Relaxed structures from a DFT study of the 90° Shockley partial in GaSb (F-43m)

They can include metastable forms and reference structures, such as a clean host or a free molecule. Learned potentials proposed many of the starting structures, and made any amorphous part.

A clean dipole's atoms and cell (144 Ga and 144 Sb atoms), relaxed in r2SCAN:
288
Lattice="21.2393 -21.3152 0.0118 23.7565 21.3152 -0.032 0 0 8.6746" pbc="T T T"
Sb 22.121 -18.208 0.013
Ga 24.597 -17.31 0.011
Sb 24.49 -14.654 0.008
Sb 16.976 -14.637 0.01
Ga 19.486 -13.75 0.013
Ga 26.957 -13.721 0.002
Sb 11.883 -11.095 0.021
Sb 19.446 -11.088 0.009
Sb 26.921 -11.079 -0.001
Ga 21.956 -10.207 0.006
Sb 29.428 -7.566 -0.005
Sb 21.986 -7.547 0.007
Ga 24.494 -6.657 0.002
Ga 31.919 -6.704 0.016
Ga 9.305 -6.62 0.017
Ga 16.985 -6.646 0
Sb 31.966 -4.053 0.015
Sb 9.214 -3.956 0.018
Sb 24.612 -3.996 0.002
Ga 4.149 -3.103 0.018
Ga 19.657 -3.108 0
Ga 27.122 -3.098 -0.006
Sb 20.012 -0.461 0.001
Ga 1.229 0.449 0.035
Sb 22.854 3.104 -0.003
Sb 38.351 3.063 0.005
Sb 15.517 3.232 -0.001
Ga 25.378 4.011 -0.004
Ga 40.848 4.018 -0.01
Ga 17.995 4.054 0.001
Sb 33.098 6.605 0.023
Sb 18.066 6.686 0.004
Sb 25.499 6.668 -0.002
Ga 28.021 7.549 0.002
Ga 35.629 7.524 -0.006
Ga 20.55 7.564 -0.003
Sb 20.574 10.21 0.001
Sb 28.063 10.212 -0.001
Ga 15.609 11.044 0.025
Ga 23.06 11.108 -0.008
Ga 30.58 11.098 0.012
Sb 23.023 13.764 -0.01
Sb 30.556 13.767 -0.004
Ga 18.054 14.572 -0.015
Ga 25.515 14.656 -0.012
Sb 25.409 17.313 -0.019
Ga 20.403 18.182 -0.016
Sb 3.772 -0.448 0.099
Ga 8.601 0.428 0.078
Ga 33.074 3.911 0.069
Sb 15.583 13.68 0.067
Ga 34.466 -3.263 0.188
Ga 14.95 0.673 0.341
Sb 34.985 -0.683 0.695
Ga 12.66 0.66 1.338
Sb 37.624 -0.656 1.919
Sb 13.23 -3.86 2.002
Sb 11.879 3.151 2.022
Sb 30.627 -11.101 2.144
Ga 13.176 -6.549 2.094
Ga 15.859 -3.046 2.142
Sb 31.104 -0.498 2.122
Ga 26.279 0.461 2.093
Ga 42.513 0.472 2.14
Ga 7.032 4.052 2.12
Ga 14.288 4.145 2.132
Ga 9.418 7.587 2.095
Ga 24.121 18.194 2.148
Sb 18.389 -18.192 2.179
Ga 20.88 -17.294 2.182
Sb 20.754 -14.641 2.177
Sb 28.191 -14.624 2.152
Ga 15.659 -13.795 2.18
Ga 23.248 -13.757 2.173
Sb 15.653 -11.106 2.171
Sb 23.203 -11.101 2.17
Ga 33.127 -10.29 2.159
Ga 10.624 -10.162 2.193
Ga 18.178 -10.208 2.181
Ga 25.692 -10.205 2.171
Sb 33.114 -7.663 2.165
Sb 25.716 -7.553 2.169
Sb 10.636 -7.464 2.18
Sb 18.214 -7.535 2.187
Ga 20.742 -6.659 2.178
Ga 28.21 -6.675 2.161
Sb 5.457 -3.968 2.195
Sb 20.867 -3.995 2.184
Sb 28.303 -4.018 2.163
Ga 38.004 -3.271 2.168
Ga 30.798 -3.156 2.187
Ga 23.393 -3.094 2.168
Ga 7.965 -3.022 2.231
Sb 16.414 -0.431 2.243
Sb 23.729 -0.444 2.151
Ga 18.905 0.446 2.202
Ga 5.084 0.456 2.25
Sb 4.596 3.099 2.169
Sb 19.148 3.101 2.172
Sb 26.636 3.107 2.152
Ga 36.935 3.86 2.167
Ga 21.644 4 2.169
Ga 29.207 3.968 2.16
Sb 29.296 6.643 2.162
Sb 36.886 6.569 2.156
Sb 21.763 6.656 2.166
Sb 14.352 6.755 2.168
Ga 31.841 7.506 2.205
Ga 16.846 7.559 2.174
Ga 24.26 7.562 2.166
Sb 16.855 10.191 2.188
Sb 24.304 10.221 2.165
Sb 31.869 10.201 2.179
Ga 19.33 11.086 2.17
Ga 26.808 11.116 2.165
Sb 19.291 13.732 2.169
Sb 26.787 13.779 2.161
Ga 21.764 14.635 2.16
Ga 29.296 14.683 2.167
Sb 21.653 17.288 2.15
Sb 23.774 20.852 2.159
Ga 35.588 -6.817 2.276
Sb 34.288 3.01 2.292
Sb 35.561 -4.186 2.376
Sb 7.675 -0.359 2.415
Ga 33.549 0.444 2.611
Sb 12.67 -0.381 3.87
Ga 12.081 -2.975 4.226
Sb 41.228 -0.465 4.245
Ga 29.872 0.448 4.242
Ga 38.654 0.451 4.202
Ga 10.674 4.104 4.221
Sb 10.656 6.733 4.249
Sb 22.13 -18.204 4.35
Sb 16.972 -14.651 4.343
Sb 24.483 -14.657 4.343
Ga 19.484 -13.762 4.343
Ga 26.961 -13.769 4.336
Sb 19.449 -11.101 4.342
Sb 26.908 -11.123 4.335
Ga 29.39 -10.255 4.319
Ga 14.396 -10.158 4.33
Ga 21.958 -10.217 4.339
Sb 21.991 -7.558 4.339
Sb 29.382 -7.622 4.329
Sb 14.412 -7.465 4.303
Ga 31.882 -6.851 4.333
Ga 24.493 -6.658 4.336
Sb 31.882 -4.234 4.33
Sb 24.61 -4.002 4.331
Ga 19.622 -3.086 4.349
Ga 27.114 -3.108 4.327
Sb 27.384 -0.453 4.303
Ga 1.249 0.458 4.328
Sb 15.437 3.098 4.276
Sb 22.868 3.105 4.333
Sb 38.32 3.096 4.32
Sb 8.207 3.225 4.323
Ga 17.922 3.982 4.334
Ga 25.394 4.007 4.324
Ga 40.844 4.005 4.307
Sb 18.035 6.636 4.341
Sb 25.515 6.671 4.327
Ga 20.523 7.531 4.333
Ga 35.63 7.508 4.336
Ga 13.128 7.597 4.335
Ga 28.038 7.563 4.326
Sb 13.119 10.22 4.34
Sb 20.56 10.183 4.333
Sb 28.088 10.236 4.327
Ga 23.045 11.092 4.334
Ga 30.611 11.145 4.337
Sb 23.011 13.748 4.33
Sb 30.621 13.833 4.328
Ga 18.054 14.595 4.347
Ga 25.501 14.641 4.326
Sb 25.386 17.297 4.318
Ga 20.41 18.199 4.314
Ga 24.606 -17.306 4.351
Sb 11.883 -11.106 4.354
Ga 16.959 -6.608 4.353
Ga 9.389 -6.498 4.358
Sb 39.218 -4.073 4.362
Sb 17.048 -3.936 4.363
Sb 9.414 -3.788 4.359
Ga 4.115 -3.117 4.351
Sb 3.757 -0.458 4.352
Sb 19.991 -0.44 4.423
Ga 15.155 0.427 4.391
Ga 22.54 0.454 4.359
Sb 30.434 3.064 4.357
Sb 33.092 6.594 4.406
Ga 15.619 11.03 4.366
Sb 15.604 13.657 4.407
Ga 34.291 -3.29 4.542
Ga 33.056 3.898 4.467
Ga 8.79 0.659 4.689
Sb 33.802 -0.696 5.066
Ga 11.073 0.648 5.693
Sb 31.151 -0.67 6.262
Sb 37.666 -0.505 6.434
Ga 42.493 0.456 6.42
Sb 11.819 3.138 6.369
Ga 9.429 7.571 6.439
Sb 18.362 -18.205 6.513
Ga 20.86 -17.309 6.517
Sb 20.741 -14.652 6.517
Sb 28.189 -14.615 6.52
Ga 23.238 -13.769 6.514
Ga 15.706 -13.742 6.51
Sb 15.676 -11.072 6.494
Sb 23.191 -11.113 6.512
Sb 30.632 -11.107 6.485
Ga 33.118 -10.254 6.52
Ga 10.624 -10.167 6.523
Ga 18.198 -10.197 6.508
Ga 25.681 -10.222 6.502
Sb 25.698 -7.572 6.506
Sb 33.109 -7.628 6.53
Sb 10.635 -7.471 6.523
Sb 18.232 -7.535 6.503
Ga 20.756 -6.658 6.506
Ga 28.191 -6.712 6.5
Ga 13.171 -6.553 6.493
Sb 28.254 -4.068 6.503
Sb 5.43 -4.003 6.509
Sb 20.88 -4 6.501
Sb 13.218 -3.862 6.482
Ga 30.743 -3.272 6.479
Ga 37.963 -3.17 6.51
Ga 23.407 -3.1 6.502
Ga 7.925 -3.05 6.507
Sb 23.754 -0.452 6.516
Ga 26.26 0.478 6.494
Sb 4.597 3.113 6.51
Sb 19.125 3.09 6.507
Sb 26.617 3.122 6.503
Ga 14.305 4.001 6.461
Ga 21.635 3.987 6.498
Ga 29.167 4.006 6.496
Ga 37.041 3.99 6.527
Ga 7.043 4.065 6.52
Sb 21.756 6.648 6.501
Sb 14.33 6.651 6.483
Sb 29.28 6.67 6.505
Sb 36.952 6.658 6.502
Ga 16.816 7.522 6.51
Ga 24.259 7.546 6.497
Ga 31.818 7.546 6.541
Sb 16.843 10.164 6.532
Sb 24.3 10.206 6.499
Sb 31.86 10.226 6.515
Ga 19.325 11.056 6.503
Ga 26.806 11.096 6.497
Sb 19.299 13.702 6.5
Sb 26.776 13.758 6.492
Ga 21.762 14.642 6.496
Ga 29.281 14.653 6.491
Sb 21.657 17.3 6.488
Ga 24.128 18.206 6.487
Sb 23.801 20.868 6.463
Ga 35.596 -6.805 6.58
Sb 35.568 -4.174 6.649
Ga 15.812 -3.006 6.555
Sb 7.336 -0.435 6.613
Ga 18.676 0.45 6.582
Ga 4.856 0.451 6.558
Sb 34.521 3.062 6.636
Sb 16.073 -0.347 6.738
Ga 35.239 0.49 6.945
Sb 11.072 -0.413 8.202
Ga 30.137 0.451 8.544
Sb 14.447 -7.516 8.639
Ga 11.713 -3.005 8.552
Sb 27.552 -0.456 8.596
Sb 41.386 -0.467 8.626
Ga 38.903 0.436 8.554
Sb 30.472 3.093 8.636
Ga 10.687 4.084 8.557
Sb 10.648 6.711 8.606
Ga 13.132 7.553 8.647
Ga 14.407 -10.193 8.668
Ga 29.413 -10.211 8.653
Sb 39.208 -4.102 8.654
Sb 17.106 -3.985 8.669
Ga 22.524 0.457 8.659
Sb 8.27 3.106 8.658
Sb 13.125 10.18 8.657

A clean dipole's atoms and cell (144 Ga and 144 Sb atoms), relaxed in r2SCAN:
288
Lattice="21.2298 -21.3081 -0.0813 23.7063 21.3081 -0.1016 0 0 8.6746" pbc="T T T"
Sb 26.011 -14.648 -0.053
Ga 28.467 -13.713 -0.071
Ga 35.804 -3.24 -0.079
Sb 39.871 3.116 -0.084
Ga 34.659 3.824 -0.109
Sb 34.637 6.542 -0.107
Ga 37.148 7.521 -0.111
Sb 29.616 10.221 -0.11
Ga 24.573 11.105 -0.103
Ga 32.141 11.124 -0.101
Sb 17.098 13.713 -0.059
Sb 24.54 13.765 -0.068
Ga 19.556 14.645 -0.059
Ga 27.042 14.647 -0.068
Sb 23.666 -18.204 0.007
Ga 18.663 -17.288 0.001
Sb 18.541 -14.632 -0.032
Ga 21.04 -13.749 -0.047
Sb 13.442 -11.09 -0.017
Sb 8.44 -7.488 0.022
Ga 10.952 -6.497 0.016
Sb 42.823 -0.442 -0.038
Ga 40.29 0.468 -0.012
Sb 19.448 17.297 -0.019
Sb 26.936 17.307 -0.031
Ga 21.908 18.205 -0.02
Sb 10.961 -3.786 0.059
Ga 5.729 -3.102 0.077
Sb 35.364 -0.643 0.109
Sb 9.728 3.201 0.08
Ga 4.902 4.01 0.082
Ga 2.828 0.454 0.172
Sb 5.364 -0.448 0.257
Ga 10.345 0.649 0.628
Ga 12.717 0.669 1.503
Sb 32.756 -0.65 1.785
Sb 17.739 -0.451 1.844
Ga 32.28 -3.243 1.927
Sb 25.241 -0.43 1.94
Ga 20.282 0.446 1.92
Ga 27.778 0.477 1.912
Sb 32.142 -11.054 1.99
Ga 27.207 -10.186 2.047
Sb 34.635 -7.655 1.975
Sb 19.783 -7.542 2.039
Sb 27.226 -7.541 2.014
Ga 22.295 -6.652 2.024
Ga 29.713 -6.668 1.983
Ga 37.091 -6.734 2.033
Sb 22.419 -3.992 1.99
Sb 29.779 -4.026 1.963
Sb 14.829 -3.927 1.995
Ga 17.404 -3.097 1.988
Ga 24.931 -3.079 1.98
Sb 20.63 3.094 1.983
Sb 28.166 3.117 1.98
Sb 13.284 3.23 2.006
Ga 30.76 3.945 1.981
Ga 15.771 4.035 1.979
Ga 23.146 4.008 1.988
Sb 30.828 6.626 2.024
Sb 15.855 6.672 2.028
Sb 23.273 6.667 2.026
Ga 18.337 7.549 2.032
Ga 25.786 7.562 2.026
Sb 22.294 -14.641 2.126
Ga 17.261 -13.751 2.134
Ga 24.777 -13.751 2.11
Sb 17.233 -11.084 2.1
Sb 24.73 -11.096 2.067
Ga 19.746 -10.204 2.08
Ga 14.749 -6.601 2.051
Sb 37.022 -4.102 2.082
Ga 39.438 -3.113 2.075
Ga 44.027 0.468 2.128
Sb 36.046 3.016 2.077
Ga 38.551 3.989 2.078
Ga 33.375 7.485 2.058
Ga 10.93 7.638 2.062
Sb 18.363 10.195 2.068
Sb 25.83 10.224 2.061
Sb 33.393 10.188 2.066
Ga 13.424 11.038 2.056
Ga 20.84 11.103 2.069
Ga 28.345 11.106 2.063
Sb 20.799 13.757 2.105
Sb 28.326 13.775 2.096
Ga 23.282 14.651 2.105
Sb 23.166 17.307 2.143
Ga 25.65 18.193 2.145
Sb 19.937 -18.188 2.175
Ga 22.421 -17.295 2.168
Sb 14.75 -14.651 2.16
Ga 12.187 -10.155 2.156
Sb 12.207 -7.455 2.169
Ga 7.132 -6.628 2.197
Sb 7.059 -3.958 2.233
Sb 39.099 -0.463 2.17
Ga 36.538 0.376 2.228
Ga 8.544 4.106 2.234
Sb 8.469 6.734 2.182
Ga 9.559 -2.972 2.269
Sb 1.62 -0.453 2.334
Sb 6.129 3.108 2.261
Ga 6.575 0.467 2.443
Sb 9.124 -0.358 2.741
Sb 13.944 -0.342 3.737
Ga 16.516 0.448 3.993
Ga 31.559 0.366 4.007
Ga 33.4 -6.827 4.14
Sb 33.394 -4.224 4.109
Ga 28.634 -3.078 4.13
Sb 21.498 -0.451 4.094
Sb 28.981 -0.439 4.067
Ga 24.031 0.471 4.111
Sb 32.022 3.014 4.145
Sb 16.921 3.091 4.14
Sb 28.424 -11.08 4.218
Ga 23.496 -10.2 4.233
Ga 30.903 -10.209 4.162
Sb 30.897 -7.587 4.152
Sb 16.001 -7.52 4.223
Sb 23.527 -7.542 4.196
Ga 18.533 -6.655 4.205
Ga 26.02 -6.634 4.18
Sb 18.652 -3.992 4.16
Sb 26.134 -3.979 4.15
Ga 21.189 -3.103 4.156
Ga 13.581 -2.971 4.159
Sb 24.375 3.119 4.155
Ga 34.659 3.824 4.228
Ga 19.42 3.985 4.154
Ga 26.921 4.015 4.153
Ga 12.134 4.187 4.198
Sb 34.637 6.542 4.231
Sb 19.544 6.643 4.196
Sb 27.037 6.677 4.191
Sb 12.155 6.792 4.22
Ga 29.576 7.543 4.196
Ga 37.148 7.521 4.226
Ga 14.657 7.569 4.202
Ga 22.036 7.551 4.198
Sb 14.659 10.19 4.223
Sb 22.076 10.211 4.233
Sb 29.616 10.221 4.227
Ga 17.136 11.076 4.241
Ga 24.573 11.105 4.234
Ga 32.141 11.124 4.237
Sb 23.666 -18.204 4.344
Ga 18.662 -17.288 4.339
Sb 18.541 -14.632 4.306
Sb 26.011 -14.647 4.284
Ga 21.04 -13.749 4.29
Ga 28.467 -13.713 4.266
Sb 13.442 -11.09 4.32
Sb 21 -11.09 4.251
Ga 15.964 -10.196 4.267
Ga 35.804 -3.24 4.259
Sb 42.823 -0.442 4.299
Ga 40.29 0.468 4.326
Sb 39.871 3.116 4.253
Sb 17.098 13.713 4.279
Sb 24.54 13.765 4.269
Ga 19.556 14.645 4.278
Ga 27.042 14.647 4.27
Sb 19.448 17.297 4.319
Sb 26.936 17.307 4.307
Ga 21.908 18.205 4.318
Sb 8.44 -7.488 4.36
Ga 10.952 -6.497 4.353
Sb 10.961 -3.787 4.396
Ga 5.73 -3.102 4.414
Sb 35.367 -0.643 4.447
Sb 9.728 3.201 4.417
Ga 4.902 4.01 4.42
Ga 2.828 0.454 4.509
Sb 5.364 -0.448 4.594
Ga 10.346 0.65 4.966
Ga 12.718 0.669 5.841
Sb 32.754 -0.65 6.123
Sb 17.739 -0.451 6.181
Ga 27.778 0.477 6.25
Sb 32.142 -11.054 6.327
Sb 34.635 -7.655 6.313
Ga 29.713 -6.668 6.32
Sb 22.419 -3.992 6.327
Sb 29.779 -4.027 6.301
Sb 14.829 -3.927 6.332
Ga 32.28 -3.244 6.265
Ga 17.404 -3.097 6.325
Ga 24.931 -3.079 6.317
Sb 25.241 -0.43 6.278
Ga 20.282 0.446 6.257
Sb 20.63 3.094 6.32
Sb 28.166 3.117 6.318
Sb 13.285 3.23 6.344
Ga 30.76 3.945 6.319
Ga 15.771 4.035 6.316
Ga 23.146 4.008 6.325
Ga 24.777 -13.751 6.448
Sb 17.233 -11.084 6.438
Sb 24.73 -11.096 6.404
Ga 19.746 -10.204 6.417
Ga 27.207 -10.186 6.384
Sb 19.783 -7.542 6.377
Sb 27.226 -7.541 6.351
Ga 22.295 -6.652 6.361
Ga 37.091 -6.734 6.371
Ga 14.749 -6.601 6.388
Sb 37.022 -4.102 6.419
Ga 39.438 -3.113 6.413
Sb 36.046 3.016 6.415
Ga 38.551 3.989 6.415
Sb 30.828 6.626 6.361
Sb 15.856 6.672 6.365
Sb 23.273 6.667 6.363
Ga 18.337 7.549 6.369
Ga 33.375 7.485 6.395
Ga 10.93 7.638 6.399
Ga 25.786 7.562 6.363
Sb 18.363 10.195 6.406
Sb 25.83 10.224 6.398
Sb 33.393 10.188 6.403
Ga 13.424 11.038 6.393
Ga 20.84 11.103 6.406
Ga 28.345 11.106 6.4
Sb 20.8 13.757 6.442
Sb 28.325 13.774 6.433
Ga 23.282 14.651 6.443
Sb 19.937 -18.188 6.513
Ga 22.421 -17.295 6.506
Sb 14.75 -14.651 6.497
Sb 22.294 -14.641 6.464
Ga 17.261 -13.751 6.471
Ga 12.187 -10.155 6.493
Sb 12.206 -7.455 6.507
Ga 7.132 -6.628 6.535
Sb 39.099 -0.463 6.507
Ga 44.027 0.468 6.465
Sb 8.469 6.734 6.52
Sb 23.166 17.307 6.48
Ga 25.65 18.193 6.483
Sb 7.059 -3.958 6.571
Ga 9.559 -2.972 6.607
Ga 36.538 0.376 6.567
Sb 6.128 3.108 6.598
Ga 8.544 4.106 6.571
Sb 1.62 -0.453 6.672
Ga 6.575 0.468 6.78
Sb 9.123 -0.358 7.078
Sb 13.945 -0.342 8.075
Ga 16.517 0.448 8.331
Ga 31.558 0.366 8.346
Sb 33.394 -4.224 8.446
Sb 21.498 -0.451 8.431
Sb 28.981 -0.439 8.405
Ga 24.031 0.471 8.449
Ga 30.903 -10.209 8.5
Sb 30.897 -7.587 8.489
Sb 23.527 -7.542 8.533
Ga 33.4 -6.827 8.478
Ga 18.533 -6.655 8.542
Ga 26.02 -6.634 8.517
Sb 18.652 -3.992 8.497
Sb 26.134 -3.979 8.487
Ga 21.189 -3.103 8.493
Ga 28.634 -3.078 8.467
Ga 13.581 -2.971 8.496
Sb 32.022 3.014 8.482
Sb 16.921 3.091 8.478
Sb 24.375 3.119 8.492
Ga 19.421 3.985 8.492
Ga 26.921 4.014 8.49
Ga 12.134 4.187 8.536
Sb 19.544 6.643 8.534
Sb 27.037 6.677 8.528
Ga 29.576 7.543 8.533
Ga 14.656 7.569 8.539
Ga 22.037 7.551 8.535
Sb 21 -11.09 8.589
Sb 28.424 -11.08 8.555
Ga 15.964 -10.196 8.604
Ga 23.496 -10.2 8.57
Sb 16.001 -7.52 8.561
Sb 12.155 6.792 8.557
Sb 14.659 10.19 8.56
Sb 22.076 10.211 8.571
Ga 17.136 11.076 8.578

A clean dipole's atoms and cell (144 Ga and 144 Sb atoms), relaxed in r2SCAN:
288
Lattice="21.2294 -21.3082 -0.0811 23.7068 21.3082 -0.1016 0 0 8.6746" pbc="T T T"
Sb 26.627 -14.653 -0.052
Ga 29.082 -13.719 -0.07
Sb 21.615 -11.096 -0.085
Ga 36.42 -3.245 -0.079
Sb 40.487 3.111 -0.084
Ga 35.275 3.818 -0.109
Sb 35.253 6.537 -0.106
Sb 30.232 10.216 -0.11
Ga 25.189 11.1 -0.104
Ga 32.757 11.119 -0.101
Sb 17.714 13.708 -0.059
Sb 25.156 13.76 -0.069
Ga 20.172 14.639 -0.06
Ga 27.658 14.642 -0.068
Sb 24.282 -18.21 0.007
Ga 19.278 -17.293 0.002
Sb 19.156 -14.637 -0.031
Ga 14.057 -13.793 -0.01
Ga 21.655 -13.754 -0.046
Sb 14.057 -11.095 -0.017
Sb 9.055 -7.493 0.023
Ga 11.568 -6.502 0.017
Sb 43.439 -0.447 -0.038
Ga 40.906 0.463 -0.012
Sb 20.064 17.292 -0.019
Sb 27.552 17.302 -0.031
Ga 22.524 18.2 -0.02
Sb 11.576 -3.791 0.06
Ga 6.345 -3.108 0.077
Sb 35.981 -0.648 0.109
Sb 10.344 3.195 0.081
Ga 5.518 4.004 0.083
Ga 3.443 0.449 0.172
Sb 5.98 -0.454 0.257
Ga 10.961 0.644 0.629
Ga 13.333 0.663 1.503
Sb 33.37 -0.655 1.786
Sb 18.355 -0.457 1.844
Ga 32.896 -3.249 1.928
Sb 25.857 -0.436 1.941
Ga 20.898 0.441 1.92
Ga 28.394 0.472 1.913
Ga 27.823 -10.191 2.048
Sb 35.251 -7.66 1.976
Sb 20.399 -7.548 2.04
Sb 27.841 -7.546 2.014
Ga 22.911 -6.657 2.025
Ga 30.328 -6.673 1.983
Sb 23.034 -3.997 1.99
Sb 30.395 -4.032 1.964
Sb 15.445 -3.932 1.995
Ga 18.02 -3.102 1.988
Ga 25.547 -3.085 1.98
Sb 21.246 3.088 1.983
Sb 28.781 3.111 1.98
Sb 13.9 3.225 2.006
Ga 31.375 3.94 1.981
Ga 16.387 4.03 1.979
Ga 23.762 4.002 1.988
Sb 31.444 6.62 2.024
Sb 16.471 6.667 2.028
Sb 23.889 6.662 2.025
Ga 18.953 7.544 2.032
Ga 26.402 7.557 2.026
Sb 22.909 -14.647 2.127
Ga 17.877 -13.756 2.134
Ga 25.392 -13.756 2.111
Sb 17.849 -11.089 2.101
Sb 25.345 -11.101 2.068
Ga 20.362 -10.209 2.081
Ga 15.364 -6.606 2.052
Sb 37.638 -4.107 2.081
Ga 40.054 -3.118 2.075
Sb 36.662 3.011 2.077
Ga 39.167 3.984 2.078
Ga 33.991 7.48 2.058
Ga 11.546 7.632 2.062
Sb 11.528 10.249 2.071
Sb 18.979 10.19 2.068
Sb 26.446 10.219 2.061
Sb 34.009 10.183 2.066
Ga 14.04 11.033 2.056
Ga 21.456 11.097 2.068
Ga 28.961 11.101 2.063
Sb 21.415 13.752 2.104
Sb 28.942 13.769 2.096
Ga 16.477 14.569 2.114
Ga 23.898 14.645 2.105
Sb 23.782 17.302 2.143
Ga 26.266 18.188 2.145
Ga 20.935 -20.845 2.23
Sb 20.552 -18.193 2.176
Ga 23.037 -17.3 2.169
Sb 15.365 -14.656 2.16
Ga 12.802 -10.16 2.156
Sb 12.822 -7.46 2.17
Ga 7.747 -6.633 2.197
Sb 7.675 -3.963 2.233
Sb 39.715 -0.468 2.17
Ga 37.154 0.371 2.229
Ga 9.16 4.101 2.235
Sb 9.085 6.729 2.183
Ga 10.175 -2.978 2.27
Sb 2.235 -0.459 2.335
Sb 6.744 3.103 2.261
Ga 7.191 0.462 2.444
Sb 9.739 -0.364 2.741
Sb 14.56 -0.347 3.738
Ga 17.132 0.443 3.994
Ga 32.174 0.361 4.009
Ga 34.016 -6.832 4.14
Sb 34.01 -4.229 4.109
Ga 29.249 -3.083 4.13
Sb 22.114 -0.456 4.094
Sb 29.597 -0.444 4.068
Ga 24.647 0.466 4.112
Sb 32.638 3.009 4.145
Sb 17.537 3.085 4.141
Sb 29.04 -11.085 4.219
Ga 24.112 -10.206 4.234
Ga 31.518 -10.214 4.163
Sb 31.513 -7.593 4.152
Sb 16.616 -7.525 4.224
Sb 24.143 -7.547 4.197
Ga 19.149 -6.66 4.206
Ga 26.636 -6.639 4.18
Sb 19.268 -3.998 4.161
Sb 26.75 -3.984 4.151
Ga 21.805 -3.108 4.157
Ga 14.196 -2.976 4.159
Sb 24.991 3.114 4.155
Ga 35.275 3.818 4.228
Ga 20.036 3.979 4.155
Ga 27.537 4.009 4.153
Ga 12.75 4.181 4.199
Sb 35.253 6.537 4.231
Sb 20.16 6.638 4.197
Sb 27.653 6.672 4.191
Sb 12.77 6.786 4.22
Ga 22.652 7.546 4.197
Ga 30.192 7.537 4.196
Ga 15.272 7.564 4.202
Sb 15.275 10.185 4.223
Sb 22.692 10.205 4.233
Sb 30.232 10.216 4.227
Ga 17.752 11.071 4.241
Ga 25.189 11.1 4.234
Ga 32.757 11.119 4.237
Sb 24.282 -18.21 4.345
Ga 19.278 -17.293 4.339
Sb 26.627 -14.653 4.285
Sb 19.156 -14.637 4.306
Ga 14.057 -13.793 4.328
Ga 21.655 -13.754 4.291
Ga 29.082 -13.719 4.267
Sb 14.057 -11.095 4.321
Sb 21.615 -11.096 4.252
Ga 16.58 -10.201 4.267
Ga 36.42 -3.245 4.258
Sb 43.439 -0.447 4.299
Ga 40.905 0.463 4.326
Sb 40.487 3.111 4.253
Sb 17.714 13.708 4.278
Sb 25.156 13.76 4.269
Ga 20.172 14.639 4.278
Ga 27.658 14.642 4.27
Sb 20.064 17.292 4.318
Sb 27.552 17.302 4.307
Ga 22.524 18.2 4.317
Sb 9.055 -7.493 4.36
Ga 11.568 -6.502 4.354
Sb 11.576 -3.792 4.397
Ga 6.345 -3.108 4.414
Sb 35.981 -0.648 4.446
Sb 10.344 3.196 4.418
Ga 5.518 4.004 4.42
Ga 3.443 0.449 4.509
Sb 5.98 -0.454 4.595
Ga 10.961 0.644 4.966
Ga 13.333 0.664 5.841
Sb 33.37 -0.655 6.124
Sb 18.355 -0.457 6.181
Sb 35.251 -7.66 6.313
Ga 30.328 -6.673 6.32
Sb 23.034 -3.997 6.328
Sb 30.395 -4.032 6.301
Sb 15.445 -3.932 6.333
Ga 32.895 -3.249 6.265
Ga 18.02 -3.102 6.326
Ga 25.547 -3.085 6.318
Sb 25.857 -0.436 6.278
Ga 20.898 0.441 6.257
Ga 28.394 0.472 6.25
Sb 21.246 3.088 6.32
Sb 28.781 3.111 6.318
Sb 13.9 3.225 6.344
Ga 31.375 3.94 6.319
Ga 16.387 4.03 6.317
Ga 23.762 4.002 6.325
Ga 25.392 -13.756 6.449
Sb 17.849 -11.089 6.438
Sb 25.345 -11.101 6.405
Ga 20.362 -10.209 6.418
Ga 27.823 -10.191 6.385
Sb 20.399 -7.548 6.378
Sb 27.841 -7.546 6.352
Ga 22.911 -6.657 6.362
Ga 15.364 -6.606 6.389
Sb 37.638 -4.107 6.419
Ga 40.054 -3.118 6.412
Sb 36.662 3.011 6.415
Ga 39.167 3.984 6.415
Sb 31.444 6.62 6.361
Sb 16.471 6.667 6.366
Sb 23.889 6.662 6.363
Ga 18.953 7.544 6.369
Ga 33.991 7.48 6.395
Ga 11.546 7.632 6.399
Ga 26.402 7.557 6.363
Sb 11.528 10.249 6.409
Sb 18.979 10.19 6.405
Sb 26.446 10.219 6.398
Sb 34.009 10.183 6.403
Ga 14.04 11.033 6.393
Ga 21.456 11.097 6.406
Ga 28.961 11.101 6.4
Sb 21.415 13.752 6.442
Sb 28.941 13.769 6.433
Ga 23.898 14.645 6.442
Sb 20.552 -18.193 6.513
Ga 23.037 -17.3 6.506
Sb 15.365 -14.656 6.498
Sb 22.909 -14.647 6.464
Ga 17.877 -13.756 6.471
Ga 12.802 -10.16 6.494
Sb 12.822 -7.46 6.507
Ga 7.747 -6.633 6.535
Sb 39.715 -0.468 6.507
Sb 9.085 6.729 6.52
Ga 16.477 14.569 6.452
Sb 23.782 17.302 6.48
Ga 26.266 18.188 6.483
Ga 20.936 -20.845 6.567
Sb 7.675 -3.963 6.571
Ga 10.175 -2.977 6.607
Ga 37.154 0.371 6.566
Sb 6.744 3.103 6.598
Ga 9.16 4.101 6.572
Sb 2.235 -0.458 6.672
Ga 7.191 0.462 6.781
Sb 9.739 -0.363 7.079
Sb 14.56 -0.347 8.075
Ga 17.132 0.443 8.331
Ga 32.174 0.361 8.346
Sb 34.01 -4.229 8.447
Sb 22.114 -0.456 8.432
Sb 29.597 -0.444 8.405
Ga 24.647 0.466 8.449
Ga 31.518 -10.214 8.5
Sb 31.513 -7.593 8.49
Sb 24.143 -7.547 8.534
Ga 34.016 -6.832 8.478
Ga 19.149 -6.66 8.543
Ga 26.636 -6.639 8.518
Sb 19.268 -3.998 8.498
Sb 26.75 -3.984 8.488
Ga 21.805 -3.108 8.494
Ga 29.249 -3.083 8.468
Ga 14.196 -2.976 8.497
Sb 32.638 3.009 8.482
Sb 17.537 3.085 8.478
Sb 24.991 3.114 8.492
Ga 20.036 3.979 8.492
Ga 27.537 4.009 8.49
Ga 12.75 4.182 8.536
Sb 20.16 6.638 8.534
Sb 27.652 6.672 8.528
Ga 22.652 7.546 8.535
Ga 30.192 7.537 8.533
Ga 15.272 7.564 8.539
Sb 29.04 -11.085 8.556
Ga 16.58 -10.201 8.605
Ga 24.112 -10.206 8.571
Sb 16.616 -7.525 8.562
Sb 12.77 6.787 8.558
Sb 15.275 10.185 8.56
Sb 22.692 10.205 8.57
Ga 17.752 11.071 8.578
